Relaxed surfaces of GaBeLiAs2 (P-4m2)

Miller indices refer to the conventional cell with roughly a = 4.0 Å, c = 5.5 Å. A slab's termination, or an adsorbate's site, needn't be the most stable one. Unless it was free, the lattice is the bulk crystal's, which may come from another functional.

A (112) slab (12 As, 6 Be, 6 Ga and 6 Li atoms), relaxed in r2SCAN:
30
Lattice="5.5757 0 0 0 7.965 0 0 0 24.0985" pbc="T T F"
Li 2.524 0.031 6.483
As 4.228 1.943 6.888
As 4.183 6.21 7.107
Ga 5.204 4.046 7.46
Be 5.315 0.149 7.65
As 1.533 0.078 8.998
Ga 2.904 2.102 8.983
As 1.475 4.138 9.065
Li 0.097 6.106 9.087
Be 2.866 6.116 9.056
Ga 0.075 0.167 11.041
As 4.245 6.087 11.026
As 4.248 2.199 11.08
Be 0.064 4.139 11.074
Li 2.827 4.135 11.051
Li 0.039 2.196 13.047
Be 2.852 2.191 13.024
As 1.46 4.132 13.018
As 1.457 0.244 13.073
Ga 2.863 6.164 13.058
Be 0.078 0.215 15.043
Li 2.885 0.224 15.011
As 4.263 2.193 15.033
Ga 0.116 4.228 15.116
As 4.321 6.252 15.1
Be 2.527 6.182 16.448
Ga 2.416 2.285 16.638
As 1.395 0.121 16.992
As 1.44 4.388 17.21
Li 5.312 6.3 17.615

A (100) slab (16 As, 8 Be, 8 Ga and 8 Li atoms), relaxed in r2SCAN:
40
Lattice="3.9426 0 0 0 11.3759 0 0 0 29.8306" pbc="T T F"
Li 0 3.217 6.625
As 1.971 1.506 6.974
Ga 0 0.343 7.644
As 0 4.142 8.85
Be 1.971 2.886 9.018
As 0 9.745 8.991
Be 1.971 8.761 9.408
Li 0 2.798 10.835
Ga 0 5.589 10.769
As 1.971 1.4 10.991
As 1.971 7.115 10.957
Li 0 8.439 11.123
Ga 0 11.315 11.086
Be 1.971 2.8 12.906
As 0 4.168 12.852
Be 1.971 8.485 13.006
As 0 9.827 13.03
Li 0 2.784 14.804
Ga 0 5.634 14.824
As 1.971 1.426 14.921
As 1.971 7.114 14.91
Li 0 8.472 15.027
Ga 0 11.322 15.006
Be 1.971 2.797 16.825
As 0 4.139 16.8
Be 1.971 8.488 16.925
As 0 9.856 16.979
Li 0 2.751 18.707
Ga 0 5.627 18.744
As 1.971 7.088 18.839
As 1.971 1.427 18.874
Li 0 8.486 18.995
Ga 0 11.277 19.061
Be 1.971 3.073 20.422
As 0 4.058 20.84
Be 1.971 8.574 20.813
As 0 9.83 20.98
Ga 0 6.031 22.186
As 1.971 7.194 22.857
Li 0 8.905 23.206

A (113) slab (28 As, 14 Be, 14 Ga and 14 Li atoms), relaxed in r2SCAN:
70
Lattice="5.5757 0 0 0 20.229 0 0 0 25.0344" pbc="T T F"
As 1.248 11.412 7.051
As 4.172 1.259 7.217
Li 3.747 10.772 7.201
Be 0.134 0.097 8.031
Li 2.65 7.281 7.989
Ga 2.259 13.233 8.121
Li 5.298 17.232 8.074
Ga 5.252 3.153 8.234
As 1.381 15.476 8.236
As 4.247 5.316 8.293
As 4.413 8.925 8.831
As 1.547 19.126 9.017
Be 2.507 17.124 9.144
Be 5.434 7.019 9.17
Ga 0.253 10.912 9.212
Ga 2.975 0.93 9.374
As 4.223 12.945 9.685
As 1.528 2.884 9.829
Be 0.038 14.94 10.103
Li 2.901 14.889 10.131
Li 0.17 4.827 10.224
Be 2.961 4.833 10.204
As 1.641 6.724 10.5
As 4.279 16.872 10.504
Ga 3.025 8.745 10.833
Ga 0.077 18.856 11.022
As 1.528 10.683 11.328
As 4.274 0.598 11.456
Li 0.04 12.557 11.596
Be 2.866 12.59 11.655
Be 0.128 2.513 11.809
Li 2.875 2.536 11.791
As 1.432 14.514 12.016
As 4.329 4.409 12.12
Ga 0.182 6.397 12.517
Ga 2.793 16.512 12.517
As 4.329 8.386 12.914
As 1.432 18.509 13.019
Be 0.128 10.282 13.226
Li 2.875 10.259 13.243
Li 0.04 0.238 13.439
Be 2.866 0.204 13.38
As 4.274 12.197 13.578
As 1.528 2.111 13.706
Ga 0.077 14.168 14.012
Ga 3.025 4.05 14.201
As 1.641 6.07 14.534
As 4.279 16.151 14.53
Li 0.17 7.968 14.81
Be 2.961 7.962 14.831
Be 0.038 18.084 14.932
Li 2.901 18.135 14.903
As 1.528 9.911 15.206
As 4.223 20.079 15.349
Ga 2.975 11.865 15.66
Ga 0.253 1.882 15.823
Be 5.434 5.776 15.865
Be 2.507 15.899 15.89
As 1.547 13.898 16.018
As 4.413 3.869 16.204
As 4.247 7.478 16.742
Ga 5.252 9.641 16.8
As 1.381 17.548 16.799
Ga 2.259 19.79 16.913
Li 2.65 5.514 17.046
Be 0.134 12.697 17.003
Li 5.298 15.791 16.96
Li 3.747 2.023 17.833
As 4.172 11.535 17.818
As 1.248 1.382 17.984

A (201) slab (12 As, 6 Be, 6 Ga and 6 Li atoms), relaxed in r2SCAN with the first 12 atoms held:
30
Lattice="3.9426 0 0 0 12.0397 0 0 0 25.2358" pbc="T T F"
Be 1.971 0.751 10.755
Li 0 6.77 10.755
As 0 2.037 11.201
Ga 0 9.458 11.687
As 1.971 10.858 12.172
Li 0 0.105 12.618
Be 1.971 6.125 12.618
As 0 7.412 13.064
Ga 0 2.792 13.549
As 1.971 4.193 14.035
Li 0 5.479 14.481
Be 1.971 11.499 14.481
As 0 3.397 7.298
Be 1.971 2.376 7.421
As 1.971 0.125 8.228
Ga 0 10.822 8.485
Li 0 1.515 8.885
As 0 8.573 9.139
Be 1.971 7.492 9.231
Ga 0 4.086 9.646
As 1.971 5.478 10.256
As 0 0.668 14.94
Ga 0 8.231 15.513
As 1.971 9.678 15.833
Be 1.971 5.052 16.311
Ga 0 2.15 16.819
As 0 6.174 16.803
Li 0 10.733 16.938
As 1.971 3.031 17.832
Li 0 4.596 18.607
